Relaxed crystal structures

TlAuBr3 (C2/m), relaxed in r2SCAN+rVV10:
{"group": "I2/m", "cell": {"a": 8.167, "b": 7.171, "c": 10.965, "beta": 103.31}, "sites": [["Tl", "4i", -0.006, 0.5, 0.2176], ["Au", "2a", 0, 0, 0], ["Au", "2c", 0, 0, 0.5], ["Br", "8j", 0.2222, 0.2424, 0.0455], ["Br", "4i", 0.9047, 0, 0.2729]]}

CuCdBr3 (Cc), relaxed in r2SCAN+rVV10:
{"group": "Cc", "cell": {"a": 12.415, "b": 7.072, "c": 7.618, "beta": 124.52}, "sites": [["Cu", "4a", 0, 0.4306, 0], ["Cd", "4a", 0.6328, 0.4163, -0.0873], ["Br", "4a", 0.1367, 0.457, 0.3937], ["Br", "4a", 0.4592, 0.4115, 0.4527], ["Br", "4a", 0.8002, 0.3974, 0.3647]]}

TlHgBr3 (Pnma), relaxed in r2SCAN+rVV10:
{"group": "Pnma", "cell": {"a": 8.3, "b": 11.286, "c": 6.752}, "sites": [["Hg", "4b", 0, 0, 0.5], ["Tl", "4c", 0.1197, 0.25, 0.9471], ["Br", "4c", 0.5013, 0.25, 0.094], ["Br", "8d", 0.3375, 0.0426, 0.6819]]}
